Relaxed point defects in Te4O9 (R-3)

Each is one defect in a periodic cell, named by the atoms that it adds and removes. Nearby atoms may have rearranged, and its site needn't be the most stable one. Unless it was free, the lattice is the bulk crystal's, which may come from another functional.

One interstitial Te atom (O72Te33, charge +3, atomic moments summing to 0.9 μB), loosely relaxed in r2SCAN+rVV10:
105
Lattice="0 10.7701 4.8215 9.3272 -5.3851 4.8215 9.3272 5.3851 -4.8215" pbc="T T T"
O 9.964 6.916 -3.468
Te 9.536 5.141 -2.207
O 8.534 9.296 -2.199
O 11.773 2.418 -1.824
O 5.584 4.645 -1.683
O 11.054 8.711 -1.516
O 8.384 6.638 -1.412
Te 12.977 4.908 -1.324
Te 7.235 2.451 -1.209
O 8.545 3.956 -1.064
O 10.953 5.264 -0.959
Te 7.707 9.233 -0.434
O 7.862 10.861 0.945
O 5.32 1.266 1.024
O 5.603 3.903 1.038
O 9.897 9.282 0.969
O 10.322 11.895 1.012
Te 6.218 -0.56 1.05
O 3.181 2.795 1.072
O 12.462 2.8 1.06
Te 10.882 7.388 1.143
Te 11.573 13.512 1.118
Te 10.408 3.054 1.201
O 14.932 3.921 1.22
Te 6.766 5.548 1.163
O 9.931 14.467 1.235
Te 15.169 -0.85 1.263
O 16.945 -0.022 1.291
O 14.802 1.312 1.272
O 5.571 9.323 1.35
Te 5.549 11.251 1.269
O 5.194 6.63 1.38
O 12.519 8.328 1.443
O 9.862 -1.431 1.509
O 7.85 0.34 1.466
O 10.381 1.173 1.525
Te 1.352 3.318 1.455
O 14.633 6.634 1.539
O 3.107 8.267 1.45
O 15.049 9.227 1.48
Te 16.181 5.533 1.573
O 7.948 7.25 1.629
O 3.183 -0.791 1.685
O 8.417 3.213 1.695
O 11.78 5.631 1.688
O 13.072 11.288 1.687
O 12.672 -0.791 1.805
Te 16.866 1.944 1.8
O 6.879 13.62 1.752
O 2.155 5.538 2.017
Te 4.77 2.649 2.202
Te 9.408 10.702 2.161
Te 13.863 2.732 2.284
Te 4.652 8.055 2.595
Te 9.337 0.023 2.682
Te 14.036 8.085 2.679
O 5.607 -0.776 2.856
O 15.306 11.714 2.934
O 10.616 3.635 3.006
O 7.135 5.164 2.989
O 10.277 7.328 2.953
O 11.762 -2.917 3.091
O 5.954 11.57 3.088
O 6.294 2.375 3.343
O 15.567 2.499 3.319
O 0.962 7.694 3.285
O 8.403 9.522 3.313
O 10.9 10.458 3.344
O 8.773 12.136 3.274
Te 7.177 -2.772 3.376
O 3.824 1.429 3.379
O 4.323 4.135 3.363
O 13.003 1.492 3.463
O 13.356 4.128 3.48
O 15.986 5.26 3.53
Te 8.201 7.609 3.478
Te 12.608 11.339 3.53
Te 7.972 3.264 3.556
Te 11.808 5.288 3.568
Te 12.832 -0.412 3.669
O 3.833 6.792 3.749
O 6.219 7.961 3.661
O 4.006 9.468 3.716
Te 3.173 11.326 3.651
O 8.382 -1.203 3.773
O 10.858 -0.186 3.822
O 8.762 1.439 3.816
Te 2.716 5.089 3.791
O 13.114 6.837 3.797
Te 17.597 7.864 3.834
O 13.367 9.489 3.758
O 15.539 8.009 3.861
O 7.804 5.559 5.815
O 9.953 3.99 5.917
O 10.244 6.66 5.869
Te 5.802 5.721 5.965
Te 11.412 8.271 6.08
Te 10.667 2.149 6.251
O 7.102 8.379 6.345
O 12.969 5.963 6.584
O 8.088 1.704 6.906
Te 9.297 5.438 6.987
O 8.25 4.303 8.148
O 8.753 6.904 8.119
O 10.786 5.177 8.219

One interstitial Te atom (O72Te33, charge +5, atomic moments summing to 0.8 μB), loosely relaxed in r2SCAN+rVV10:
105
Lattice="0 10.7701 4.8215 9.3272 -5.3851 4.8215 9.3272 5.3851 -4.8215" pbc="T T T"
O 7.718 5.368 -3.477
O 10.016 6.684 -3.421
Te 9.439 5.209 -2.273
O 8.535 9.203 -2.205
O 11.739 2.464 -1.82
O 5.62 4.664 -1.664
O 11.07 8.595 -1.455
Te 12.92 4.865 -1.352
O 8.404 6.636 -1.436
Te 7.209 2.465 -1.218
O 8.546 3.994 -1.14
O 10.91 5.282 -1.111
Te 7.724 9.267 -0.376
O 9.845 9.33 0.931
Te 6.253 -0.568 1.007
O 12.476 2.814 1.029
O 7.824 10.882 0.956
O 10.256 11.971 1.043
O 5.351 1.216 1.08
O 3.209 2.736 1.114
O 5.608 3.872 1.06
Te 10.882 7.392 1.13
Te 11.533 13.549 1.128
Te 10.408 3.059 1.174
O 14.979 3.9 1.207
Te 6.757 5.541 1.154
Te 15.209 -0.828 1.283
O 14.845 1.315 1.264
Te 5.507 11.248 1.274
O 9.928 14.638 1.28
O 5.172 6.603 1.377
O 3.087 8.237 1.439
O 12.501 8.368 1.449
O 5.561 9.322 1.356
O 9.879 -1.433 1.543
O 7.864 0.336 1.491
O 10.415 1.177 1.517
Te 1.398 3.243 1.523
O 14.611 6.667 1.541
O 15.04 9.298 1.533
O 3.258 -0.816 1.633
Te 16.168 5.592 1.555
O 7.923 7.255 1.611
O 8.43 3.195 1.675
O 11.78 5.648 1.66
O 13.09 11.356 1.727
O 6.872 13.618 1.742
O 12.733 -0.824 1.815
Te 16.848 2.054 1.809
O 2.102 5.354 2.005
Te 4.806 2.623 2.244
Te 9.375 10.726 2.173
Te 13.86 2.739 2.266
Te 4.631 8.033 2.588
Te 9.372 0.044 2.677
Te 14.006 8.115 2.693
O 5.663 -0.995 2.821
O 10.264 7.34 2.933
O 10.627 3.643 2.976
O 7.152 5.154 2.979
O 15.302 11.893 2.962
O 11.757 -2.936 3.122
O 5.922 11.607 3.094
Te 7.235 -2.704 3.239
O 15.573 2.509 3.302
O 0.939 7.661 3.275
O 8.378 9.521 3.305
O 10.885 10.458 3.321
O 8.738 12.13 3.316
O 3.901 1.365 3.414
O 13.004 1.495 3.44
O 6.331 2.369 3.377
O 4.329 4.1 3.404
O 13.373 4.153 3.448
Te 8.002 3.281 3.541
Te 11.806 5.29 3.544
O 16.053 5.293 3.514
Te 8.191 7.603 3.463
Te 12.566 11.359 3.561
Te 12.857 -0.41 3.676
O 3.774 6.759 3.723
O 6.193 7.921 3.66
O 3.996 9.444 3.716
Te 3.163 11.304 3.672
O 8.361 -1.2 3.814
O 10.868 -0.22 3.836
O 8.792 1.435 3.826
Te 2.71 5.044 3.804
O 13.086 6.862 3.797
Te 17.557 7.863 3.824
O 13.365 9.533 3.783
O 15.517 8.021 3.864
O 9.929 3.981 5.908
O 7.783 5.581 5.857
O 10.227 6.656 5.892
Te 5.79 5.771 5.969
Te 11.42 8.247 6.114
Te 10.634 2.16 6.242
O 7.246 8.378 6.221
O 12.938 5.944 6.597
O 8.057 1.763 6.868
Te 9.294 5.425 7.005
O 8.237 4.317 8.172
O 10.772 5.153 8.229
O 8.758 6.925 8.15

One interstitial Te atom (O72Te33, charge -1, atomic moments summing to 0.8 μB), loosely relaxed in r2SCAN+rVV10:
105
Lattice="0 10.7701 4.8215 9.3272 -5.3851 4.8215 9.3272 5.3851 -4.8215" pbc="T T T"
O 9.956 3.968 -3.373
O 7.856 5.595 -3.352
O 10.438 6.548 -3.412
Te 9.428 5.391 -2.197
O 10.698 9.013 -1.858
O 11.601 2.457 -1.662
O 5.671 4.837 -1.624
O 8.873 1.53 -1.359
O 6.359 7.82 -1.385
Te 8.026 8.646 -1.362
Te 12.973 5.08 -1.11
O 10.951 5.236 -1.067
O 8.845 6.806 -1.096
Te 7.31 2.594 -0.999
O 8.516 4.191 -1.032
O 15.142 3.704 0.736
Te 16.163 5.424 0.796
O 12.387 2.805 0.939
O 14.524 6.275 1.004
O 9.747 9.497 0.988
O 14.609 1.202 1.094
O 5.38 1.358 1.107
O 3.208 2.865 1.063
Te 10.449 2.976 1.052
Te 1.175 3.071 1.15
O 5.586 4.044 1.114
Te 10.605 7.692 1.086
O 12.218 8.692 1.07
O 10.221 12.094 1.056
Te 6.805 5.66 1.246
O 7.74 11.094 1.161
Te 6.05 -0.532 1.313
Te 11.515 13.614 1.31
O 9.964 -1.536 1.396
Te 15.448 -0.61 1.356
O 7.862 0.103 1.375
O 10.368 1.089 1.395
O 5.262 6.753 1.533
O 8.273 3.11 1.598
O 17.833 3.099 1.61
O 2.535 5.672 1.647
Te 5.831 11.356 1.649
O 11.455 5.763 1.735
O 3.175 8.436 1.65
O 5.67 9.416 1.656
O 7.998 7.354 1.757
O 13.129 11.649 1.824
O 12.771 -1.044 1.877
O 3.5 -0.908 1.89
O 6.915 13.662 1.972
Te 14.034 2.712 2.115
Te 4.702 2.757 2.217
Te 9.321 10.883 2.207
Te 13.812 8.303 2.263
Te 9.376 -0.107 2.575
O 16.558 5.084 2.718
Te 4.712 8.157 2.764
O 10.437 3.518 2.896
O 0.903 7.242 2.87
O 7.236 5.191 3.029
O 10.286 7.759 2.981
O 15.448 11.486 3.146
O 5.7 -0.39 3.168
O 11.547 -3.029 3.279
Te 17.385 7.45 3.346
O 10.882 10.527 3.283
O 12.991 1.422 3.379
O 3.658 1.571 3.351
O 6.183 2.51 3.427
O 4.152 4.198 3.38
O 8.328 9.701 3.39
Te 7.98 3.192 3.465
Te 2.579 5.28 3.518
O 6.165 11.594 3.485
Te 11.091 5.369 3.571
Te 8.264 7.811 3.587
O 13.34 9.572 3.619
Te 12.558 11.406 3.633
Te 7.283 -3.026 3.704
O 8.502 -1.389 3.678
Te 12.917 -0.414 3.685
O 10.878 -0.237 3.726
O 8.701 1.302 3.663
Te 14.189 5.447 3.687
O 15.38 7.482 3.681
O 3.839 6.853 3.84
Te 3.069 11.281 3.846
O 12.739 6.721 3.949
O 6.273 7.98 3.855
O 4.07 9.507 3.949
O 12.576 4.264 4.038
O 9.989 3.909 5.837
O 7.848 5.562 5.858
Te 10.935 2.089 5.958
O 10.317 6.498 5.993
O 5.614 4.097 6.094
Te 5.895 6.007 6.073
Te 11.526 8.108 6.226
O 7.825 1.919 6.319
O 6.797 8.226 6.728
O 13.091 6.089 6.914
Te 9.314 5.232 7.032
O 8.265 4.017 8.123
O 10.821 4.904 8.233
O 8.852 6.675 8.218

One interstitial Te atom (O72Te33, charge -3, atomic moments summing to 0.8 μB), loosely relaxed in r2SCAN+rVV10:
105
Lattice="0 10.7701 4.8215 9.3272 -5.3851 4.8215 9.3272 5.3851 -4.8215" pbc="T T T"
O 9.966 3.942 -3.365
O 10.472 6.527 -3.403
O 7.865 5.588 -3.34
Te 9.446 5.365 -2.214
O 10.592 9.115 -2.013
O 5.678 4.785 -1.67
O 11.558 2.503 -1.632
O 6.412 7.747 -1.429
Te 8.063 8.616 -1.431
Te 12.978 5.07 -1.117
O 10.965 5.218 -1.077
O 8.895 6.798 -1.11
Te 7.329 2.575 -1.006
O 8.526 4.192 -1.03
O 15.068 3.747 0.712
Te 16.069 5.523 0.81
O 12.366 2.814 0.966
O 3.168 2.859 1.038
Te 1.132 3.029 1.035
O 9.893 9.486 1.004
O 14.638 1.18 1.061
O 5.376 1.411 1.111
Te 10.453 3.034 1.053
O 5.524 4.079 1.109
O 14.365 6.254 1.072
Te 10.641 7.602 1.134
O 10.231 12.088 1.055
Te 6.805 5.628 1.235
O 12.355 8.441 1.188
O 7.789 11.056 1.161
Te 15.485 -0.653 1.309
Te 6.071 -0.501 1.313
Te 11.541 13.573 1.315
O 9.943 -1.516 1.422
O 7.866 0.184 1.378
O 10.338 1.136 1.387
O 17.804 3.003 1.533
O 2.696 5.682 1.518
O 5.319 6.793 1.487
O 8.214 3.194 1.619
O 11.247 5.623 1.719
O 3.245 8.511 1.661
O 5.776 9.392 1.692
Te 5.855 11.324 1.657
O 12.751 -0.996 1.82
O 8.107 7.29 1.759
O 12.984 11.71 1.807
O 3.541 -0.936 1.891
O 6.954 13.636 1.962
Te 14.079 2.684 2.101
Te 4.65 2.778 2.217
Te 9.359 10.854 2.204
Te 13.97 8.374 2.261
Te 9.372 -0.056 2.586
O 16.533 4.99 2.646
O 0.905 7.247 2.59
Te 4.754 8.156 2.756
O 10.386 3.467 2.929
O 7.145 5.208 3.043
O 10.343 7.762 3.011
O 15.41 11.588 3.047
O 5.7 -0.331 3.167
O 11.624 -2.994 3.263
O 3.616 1.557 3.325
Te 2.514 5.369 3.346
O 10.877 10.544 3.347
O 13.042 1.384 3.405
O 6.133 2.54 3.442
O 4.032 4.161 3.394
O 8.358 9.672 3.376
O 8.889 12.289 3.448
Te 7.933 3.232 3.484
Te 17.308 7.348 3.483
O 1.612 10.356 3.536
O 6.213 11.578 3.494
Te 11.025 5.283 3.639
Te 8.322 7.78 3.593
O 13.343 9.615 3.592
Te 12.552 11.449 3.631
Te 7.256 -2.956 3.689
O 8.461 -1.278 3.712
Te 12.929 -0.454 3.651
O 10.877 -0.208 3.717
O 8.695 1.363 3.679
Te 14.201 5.378 3.736
O 12.766 6.675 3.75
O 3.863 6.851 3.801
O 6.331 7.935 3.826
O 17.111 9.153 3.761
O 15.366 7.112 3.943
Te 3.171 11.288 3.883
O 12.518 4.214 4.034
O 4.19 9.507 3.968
O 10.185 3.939 5.55
Te 11.049 2.198 5.737
O 7.772 5.726 5.723
O 5.507 4.251 5.911
Te 5.911 6.126 5.956
O 10.295 6.531 6.018
Te 11.498 8.103 6.217
O 7.528 1.972 6.439
O 6.84 8.359 6.694
O 13.139 6.068 6.911
Te 9.275 5.226 7.072
O 8.834 6.84 8.242

One interstitial O atom (O73Te32, charge +2), loosely relaxed in r2SCAN+rVV10:
105
Lattice="0 10.7701 4.8215 9.3272 -5.3851 4.8215 9.3272 5.3851 -4.8215" pbc="T T T"
O 9.832 3.927 -3.379
O 7.774 5.628 -3.366
O 10.257 6.584 -3.398
Te 9.304 5.383 -2.182
O 11.711 2.437 -1.747
O 10.697 8.902 -1.679
O 5.582 4.97 -1.598
Te 12.886 4.956 -1.269
Te 7.846 8.674 -1.19
Te 7.26 2.442 -1.128
O 8.423 4.128 -1.054
O 10.857 5.242 -1.097
O 8.651 6.793 -1.069
Te 10.913 7.516 0.971
O 5.3 1.292 1.064
O 14.556 1.34 1.146
O 3.122 2.841 1.085
O 12.394 2.92 1.106
Te 10.399 3.124 1.12
O 5.557 3.956 1.073
O 14.826 3.997 1.12
O 7.832 10.85 1.111
O 10.253 11.956 1.083
Te 6.139 -0.554 1.223
Te 6.736 5.602 1.163
O 9.982 9.265 1.152
Te 11.409 13.628 1.235
Te 1.111 3.106 1.3
Te 16.105 5.562 1.278
O 11.999 5.724 1.306
O 9.994 -1.39 1.433
Te 15.355 -0.515 1.367
O 7.863 0.279 1.446
O 5.152 6.652 1.448
O 14.568 6.694 1.438
O 12.52 8.456 1.407
O 15.049 9.313 1.45
Te 5.848 11.218 1.375
O 10.402 1.26 1.549
O 3.055 8.333 1.489
O 5.552 9.315 1.454
O 7.885 7.337 1.649
O 3.303 -0.859 1.714
O 8.414 3.216 1.705
O 13.097 11.388 1.746
O 17.703 3.349 1.802
O 2.319 5.583 1.784
O 12.758 -0.912 1.929
O 6.772 13.68 1.908
Te 4.664 2.691 2.193
Te 13.922 2.773 2.24
Te 9.364 10.727 2.23
Te 4.602 8.114 2.621
Te 14.038 8.14 2.591
Te 9.364 0.023 2.651
O 10.445 6.938 2.813
O 10.537 4.034 2.889
O 5.618 -0.628 3.049
O 7.13 5.207 2.988
O 15.385 11.644 3.042
O 16.329 5.159 3.129
O 0.894 7.375 3.121
O 11.502 -2.993 3.162
Te 11.836 5.478 3.16
O 6.23 11.473 3.22
O 3.704 1.484 3.386
O 12.891 1.596 3.407
O 6.205 2.439 3.356
O 4.163 4.132 3.402
O 13.259 4.241 3.423
O 8.467 9.496 3.437
O 10.907 10.471 3.388
O 8.878 12.219 3.392
Te 7.31 -2.898 3.514
O 15.415 2.519 3.455
Te 7.907 3.272 3.547
Te 8.06 7.626 3.502
Te 2.592 5.205 3.626
Te 17.493 7.623 3.637
Te 12.587 11.363 3.584
O 8.486 -1.267 3.729
O 13.025 6.892 3.68
Te 3.124 11.347 3.706
Te 12.904 -0.273 3.778
O 10.892 -0.16 3.786
O 8.738 1.431 3.774
O 3.781 6.847 3.777
O 15.495 7.909 3.781
O 6.175 7.97 3.762
O 4.014 9.524 3.76
O 13.395 9.503 3.753
O 11.423 5.463 5.073
O 10.337 6.322 5.538
O 7.791 5.55 5.813
O 9.724 3.746 5.898
Te 5.776 5.826 6.032
Te 10.718 2.021 6.098
Te 11.612 8.367 6.199
O 7.006 8.335 6.524
O 7.967 1.804 6.619
O 13.231 6.325 6.84
Te 9.251 5.212 6.964
O 8.904 6.83 7.946
O 10.868 5.011 7.987
O 8.29 4.16 8.232

One interstitial O atom (O73Te32, charge +4, atomic moments summing to 1.7 μB), loosely relaxed in r2SCAN+rVV10:
105
Lattice="0 10.7701 4.8215 9.3272 -5.3851 4.8215 9.3272 5.3851 -4.8215" pbc="T T T"
O 9.866 3.879 -3.394
O 7.836 5.644 -3.368
O 10.34 6.545 -3.378
Te 9.367 5.346 -2.217
O 5.61 4.686 -1.837
O 11.698 2.4 -1.698
O 10.766 8.817 -1.69
Te 7.19 2.608 -1.341
Te 12.909 4.93 -1.299
Te 7.923 8.552 -1.152
O 8.446 4.057 -1.067
O 10.872 5.158 -1.091
O 8.718 6.708 -1.05
O 5.285 1.249 1.001
O 3.136 2.854 1.009
O 5.624 3.874 1.017
Te 5.897 10.987 0.993
O 14.64 1.3 1.068
O 12.462 2.892 1.147
O 14.915 3.953 1.108
Te 10.948 7.442 1.089
Te 6.238 -0.523 1.215
Te 15.453 -0.54 1.16
Te 6.758 5.502 1.181
O 7.787 10.731 1.184
O 10.177 11.9 1.178
Te 1.138 3.058 1.269
Te 10.459 3.148 1.276
O 12.097 5.653 1.322
O 5.562 9.124 1.309
O 10.01 9.197 1.299
Te 11.452 13.568 1.269
Te 16.194 5.436 1.377
O 5.138 6.522 1.393
O 14.746 6.706 1.444
O 2.999 8.184 1.38
O 12.59 8.364 1.388
O 9.839 -1.377 1.609
O 7.854 0.428 1.623
O 7.033 13.674 1.625
O 3.306 -0.938 1.692
O 12.564 -0.738 1.698
O 10.406 1.299 1.678
O 7.96 7.232 1.7
O 17.744 3.319 1.839
O 13.046 11.347 1.762
O 8.492 3.349 1.879
O 1.879 5.65 1.909
Te 4.663 2.645 2.132
Te 14.016 2.675 2.226
Te 9.355 10.668 2.344
Te 4.569 7.977 2.518
Te 14.134 8.148 2.57
O 5.443 11.617 2.731
O 11.998 -2.992 2.83
Te 9.353 0.094 2.8
O 5.609 -0.634 3.006
O 10.625 6.84 2.961
O 10.724 4.011 3.084
O 6.998 5.181 3.054
O 15.311 11.72 3.075
O 16.337 5.067 3.227
Te 12.047 5.415 3.18
O 3.678 1.458 3.314
O 6.192 2.397 3.317
O 4.14 4.157 3.256
O 13.024 1.502 3.392
O 15.522 2.373 3.407
O 13.472 4.172 3.414
O 1.03 7.782 3.401
O 8.423 9.434 3.518
O 10.868 10.496 3.547
Te 3.315 11.305 3.5
O 8.608 12.068 3.46
Te 7.23 -2.778 3.585
Te 12.88 -0.394 3.569
Te 7.997 7.552 3.554
O 3.956 9.424 3.586
Te 12.596 11.354 3.617
Te 7.819 3.321 3.67
Te 2.543 5.112 3.668
O 3.722 6.765 3.705
O 13.202 6.83 3.705
O 6.116 7.924 3.705
O 15.615 7.917 3.733
O 13.424 9.459 3.733
Te 17.639 7.827 3.828
O 8.413 -1.155 3.875
O 10.906 -0.162 3.875
O 8.815 1.531 3.952
O 11.8 5.233 5.338
O 10.136 6.718 5.839
O 9.733 3.911 5.923
O 7.763 5.635 5.895
Te 11.41 8.451 5.959
O 12.818 5.765 6.072
Te 5.757 5.873 6.075
O 5.75 3.959 6.232
Te 10.517 2.156 6.359
O 7.071 8.396 6.551
O 8.372 1.717 6.841
Te 9.278 5.469 7.026
O 10.875 5.193 8.067
O 8.82 6.924 8.209
O 8.296 4.313 8.254

One interstitial O atom (O73Te32, charge -2), loosely relaxed in r2SCAN+rVV10:
105
Lattice="0 10.7701 4.8215 9.3272 -5.3851 4.8215 9.3272 5.3851 -4.8215" pbc="T T T"
O 9.862 3.969 -3.382
O 10.254 6.614 -3.375
O 7.716 5.567 -3.329
Te 9.233 5.406 -2.214
O 11.734 2.49 -1.777
O 5.558 4.622 -1.747
O 10.685 8.96 -1.719
Te 7.217 2.559 -1.209
Te 12.792 5.006 -1.248
Te 7.838 8.669 -1.208
O 10.811 5.279 -1.112
O 8.66 6.826 -1.06
O 8.455 4.144 -1.003
O 14.863 3.908 1.05
O 14.57 1.212 1.085
O 5.311 1.287 1.092
O 3.124 2.836 1.092
O 12.414 2.814 1.059
O 5.56 3.954 1.092
O 9.946 9.409 1.051
O 7.754 11.008 1.086
O 10.22 12.074 1.057
Te 15.289 -0.9 1.213
Te 10.425 3.049 1.208
Te 16.076 5.507 1.217
Te 10.719 7.556 1.217
Te 5.567 11.44 1.214
Te 11.419 13.678 1.209
Te 6.074 -0.597 1.274
Te 1.111 3.117 1.276
Te 6.809 5.558 1.274
O 7.8 0.189 1.446
O 10.286 1.171 1.439
O 14.53 6.63 1.392
O 5.264 6.659 1.448
O 3.168 8.321 1.439
O 12.468 8.331 1.39
O 14.97 9.266 1.39
O 9.977 -1.487 1.495
O 5.625 9.381 1.493
O 3.291 -0.793 1.725
O 12.525 -0.636 1.747
O 8.368 3.247 1.726
O 2.329 5.621 1.729
O 11.548 5.627 1.698
O 13.088 11.415 1.695
O 7.176 13.706 1.747
O 17.716 3.346 1.782
O 8.028 7.221 1.78
Te 13.971 2.616 2.155
Te 4.665 2.692 2.198
Te 9.272 10.827 2.156
Te 9.356 -0.093 2.607
Te 4.727 8.147 2.607
Te 13.989 8.077 2.578
O 10.631 3.531 3.045
O 0.95 7.44 3.045
O 11.873 -2.884 3.075
O 5.549 -0.615 3.099
O 7.085 5.114 3.1
O 16.316 5.147 3.065
O 10.288 7.527 3.065
O 15.362 11.558 3.064
O 5.888 11.723 3.075
O 13.414 4.105 3.306
O 10.836 10.565 3.311
O 3.668 1.517 3.386
O 13.019 1.488 3.434
O 6.179 2.417 3.387
O 15.483 2.434 3.377
O 4.144 4.143 3.386
O 8.357 9.608 3.377
O 8.769 12.215 3.433
Te 11.863 5.193 3.522
Te 17.55 7.679 3.52
Te 12.556 11.361 3.518
Te 7.228 -2.93 3.611
Te 12.83 -0.412 3.613
Te 7.923 3.189 3.574
Te 2.602 5.264 3.577
Te 8.25 7.725 3.613
Te 3.268 11.317 3.612
O 8.678 1.337 3.71
O 3.826 6.846 3.71
O 13.101 6.798 3.677
O 15.541 7.952 3.676
O 13.321 9.484 3.676
O 8.412 -1.297 3.763
O 10.839 -0.133 3.819
O 6.243 7.935 3.761
O 4.022 9.453 3.818
O 10.008 3.956 5.878
O 7.836 5.529 5.871
O 10.32 6.624 5.903
Te 10.798 2.117 6.03
Te 5.845 5.782 6.037
Te 11.798 8.306 6.034
O 13.99 8.079 6.12
O 8.005 1.803 6.518
O 12.944 5.78 6.569
O 6.902 8.285 6.601
Te 9.403 5.405 6.974
O 8.393 4.181 8.129
O 8.804 6.807 8.195
O 10.856 5.145 8.254

One interstitial O atom (O73Te32, charge -4), loosely relaxed in r2SCAN+rVV10:
105
Lattice="0 10.7701 4.8215 9.3272 -5.3851 4.8215 9.3272 5.3851 -4.8215" pbc="T T T"
O 9.853 4.014 -3.422
O 10.242 6.634 -3.383
O 7.7 5.581 -3.346
Te 9.216 5.419 -2.231
O 11.687 2.641 -1.769
O 5.546 4.591 -1.766
O 10.699 8.965 -1.703
Te 12.769 5.007 -1.257
Te 7.192 2.581 -1.216
Te 7.795 8.664 -1.191
O 10.796 5.324 -1.125
O 8.632 6.815 -1.064
O 8.449 4.152 -1.015
O 14.888 3.815 1.034
O 9.862 9.435 1.037
O 14.526 1.169 1.085
O 5.327 1.295 1.084
O 3.123 2.821 1.085
O 12.386 2.804 1.072
O 5.548 3.964 1.085
O 7.743 11.064 1.086
O 10.227 12.104 1.073
Te 15.275 -0.915 1.181
Te 10.395 3.033 1.217
Te 16.118 5.439 1.195
Te 10.644 7.555 1.195
Te 5.563 11.461 1.181
Te 11.423 13.713 1.217
Te 6.056 -0.605 1.289
Te 1.113 3.137 1.295
Te 6.825 5.548 1.289
O 14.598 6.508 1.263
O 12.335 8.328 1.266
O 7.788 0.169 1.437
O 10.251 1.139 1.398
O 5.287 6.659 1.439
O 3.213 8.306 1.396
O 9.97 -1.507 1.476
O 5.645 9.389 1.474
O 3.3 -0.726 1.698
O 12.508 -0.642 1.745
O 8.308 3.219 1.698
O 2.378 5.582 1.704
O 7.181 13.719 1.744
O 17.727 3.326 1.816
O 11.457 5.606 1.767
O 8.004 7.225 1.808
O 13.114 11.499 1.76
Te 13.949 2.592 2.155
Te 4.665 2.693 2.202
Te 9.264 10.857 2.157
Te 9.351 -0.112 2.591
Te 13.99 8.076 2.557
Te 4.747 8.155 2.589
O 11.9 -2.877 3.054
O 5.54 -0.608 3.111
O 10.525 3.411 3.053
O 7.088 5.104 3.111
O 16.262 5.081 3.077
O 1.108 7.415 3.056
O 10.259 7.603 3.075
O 15.439 11.547 3.073
O 5.866 11.747 3.056
O 13.389 4.063 3.299
O 10.814 10.612 3.309
O 3.661 1.521 3.371
O 13.012 1.453 3.439
O 6.181 2.412 3.371
O 15.467 2.381 3.372
O 4.152 4.149 3.37
O 8.322 9.646 3.373
O 8.741 12.238 3.44
Te 7.251 -2.965 3.625
Te 12.824 -0.445 3.606
Te 7.937 3.168 3.564
Te 11.851 5.189 3.594
Te 2.615 5.284 3.569
Te 17.561 7.67 3.598
Te 8.268 7.764 3.625
Te 3.3 11.329 3.607
Te 12.563 11.374 3.589
O 8.645 1.301 3.699
O 3.874 6.837 3.697
O 8.436 -1.318 3.756
O 10.833 -0.144 3.805
O 13.051 6.65 3.829
O 6.248 7.965 3.756
O 15.697 7.984 3.837
O 4.031 9.454 3.803
O 13.218 9.599 3.827
O 10.03 3.939 5.893
O 7.902 5.594 5.856
O 10.375 6.608 5.906
Te 10.826 2.1 6.042
Te 5.883 5.851 6.012
Te 11.805 8.3 6.001
O 5.709 4.001 6.082
O 13.99 8.078 6.094
O 8.064 1.735 6.593
O 12.955 5.771 6.566
O 6.915 8.304 6.63
Te 9.431 5.397 6.977
O 8.44 4.179 8.127
O 8.854 6.818 8.191
O 10.888 5.159 8.259

One interstitial O atom (O73Te32, charge +3, atomic moments summing to 0.9 μB), loosely relaxed in r2SCAN+rVV10:
105
Lattice="0 10.7701 4.8215 9.3272 -5.3851 4.8215 9.3272 5.3851 -4.8215" pbc="T T T"
O 9.825 3.921 -3.381
O 7.786 5.655 -3.365
O 10.275 6.578 -3.388
Te 9.309 5.381 -2.186
O 11.708 2.43 -1.765
O 10.699 8.906 -1.681
O 5.576 4.923 -1.649
Te 12.883 4.945 -1.287
Te 7.231 2.476 -1.173
Te 7.865 8.653 -1.191
O 8.417 4.129 -1.062
O 10.857 5.227 -1.103
O 8.668 6.786 -1.061
Te 10.931 7.549 0.949
O 5.301 1.295 1.058
O 14.57 1.337 1.119
O 3.127 2.852 1.088
O 12.398 2.919 1.109
Te 10.392 3.128 1.123
O 5.558 3.955 1.082
O 14.832 4.007 1.113
O 7.82 10.827 1.122
O 10.246 11.942 1.092
Te 6.148 -0.534 1.212
Te 6.738 5.582 1.193
O 12.057 5.724 1.197
O 9.975 9.254 1.198
Te 11.401 13.636 1.216
Te 15.385 -0.517 1.319
Te 1.117 3.094 1.293
Te 16.107 5.566 1.278
Te 5.831 11.18 1.318
O 9.962 -1.34 1.426
O 12.542 8.457 1.41
O 5.556 9.278 1.442
O 7.856 0.317 1.474
O 5.153 6.642 1.451
O 14.569 6.699 1.471
O 3.033 8.318 1.493
O 15.068 9.327 1.476
O 10.391 1.279 1.563
O 3.297 -0.871 1.691
O 7.91 7.318 1.683
O 13.109 11.38 1.748
O 8.421 3.267 1.75
O 17.713 3.336 1.801
O 2.323 5.592 1.797
O 6.825 13.7 1.841
O 12.74 -0.84 1.854
Te 4.663 2.683 2.196
Te 13.945 2.754 2.216
Te 9.351 10.734 2.248
Te 4.584 8.097 2.61
Te 14.05 8.157 2.616
Te 9.355 0.06 2.674
O 10.513 6.908 2.78
O 10.596 4.054 2.879
O 5.617 -0.635 3.033
O 7.066 5.203 3.037
Te 11.921 5.471 3.033
O 11.557 -2.947 3.126
O 16.349 5.159 3.13
O 15.396 11.653 3.058
O 0.876 7.343 3.158
O 6.127 11.524 3.163
O 3.698 1.473 3.374
O 12.922 1.596 3.41
O 6.204 2.426 3.358
O 15.433 2.511 3.436
O 4.158 4.121 3.408
O 13.305 4.224 3.408
O 10.892 10.496 3.417
O 8.835 12.221 3.388
Te 7.299 -2.855 3.522
Te 8.031 7.653 3.523
O 8.431 9.529 3.464
O 17.599 9.503 3.535
Te 7.881 3.293 3.586
Te 2.593 5.192 3.639
Te 3.18 11.348 3.641
Te 12.572 11.387 3.585
O 8.497 -1.251 3.74
O 13.049 6.865 3.707
Te 17.478 7.552 3.68
O 4.005 9.519 3.741
Te 12.917 -0.267 3.752
O 10.904 -0.149 3.775
O 8.743 1.457 3.807
O 3.78 6.846 3.787
O 15.486 7.905 3.817
O 6.157 7.979 3.772
O 13.367 9.493 3.776
O 11.325 5.383 5.06
O 10.361 6.227 5.403
O 7.835 5.564 5.861
O 9.719 3.755 5.987
Te 10.695 1.998 6.134
Te 5.768 5.839 6.057
Te 11.59 8.466 6.182
O 7.031 8.341 6.517
O 7.948 1.819 6.646
O 13.151 6.21 6.695
Te 9.196 5.173 7.099
O 10.867 5.042 8.031
O 8.904 6.838 8.016
